Relaxed crystal structures

CaMgAlSiP (P3m1), relaxed in r2SCAN:
{"group": "P3m1", "cell": {"a": 4.184, "c": 7.019}, "sites": [["Ca", "1a", 0, 0, 0], ["Al", "1b", "1/3", "2/3", 0.6254], ["Mg", "1c", "2/3", "1/3", 0.3615], ["P", "1b", "1/3", "2/3", 0.2584], ["Si", "1c", "2/3", "1/3", 0.7367]]}

Mg3P2 (Pn-3m), relaxed in r2SCAN:
{"group": "Pn-3m", "origin": 2, "cell": {"a": 5.983}, "sites": [["Mg", "6d", 0.25, 0.75, 0.75], ["P", "4b", 0, 0, 0]]}

CaMg2P2 (Pnma), relaxed in r2SCAN:
{"group": "Pnma", "cell": {"a": 10.268, "b": 4.088, "c": 10.57}, "sites": [["Ca", "4c", 0.2737, 0.25, 0.3279], ["Mg", "4c", 0.0477, 0.25, 0.6006], ["Mg", "4c", 0.0921, 0.25, 0.0613], ["P", "4c", 0.5049, 0.25, 0.6671], ["P", "4c", 0.3305, 0.25, 0.0234]]}

CaMg2P2 (P63/mmc), relaxed in r2SCAN:
{"group": "P6_3/mmc", "cell": {"a": 4.196, "c": 14.271}, "sites": [["Ca", "2b", 0, 0, 0.25], ["Mg", "4f", "1/3", "2/3", 0.9346], ["P", "4f", "1/3", "2/3", 0.1206]]}
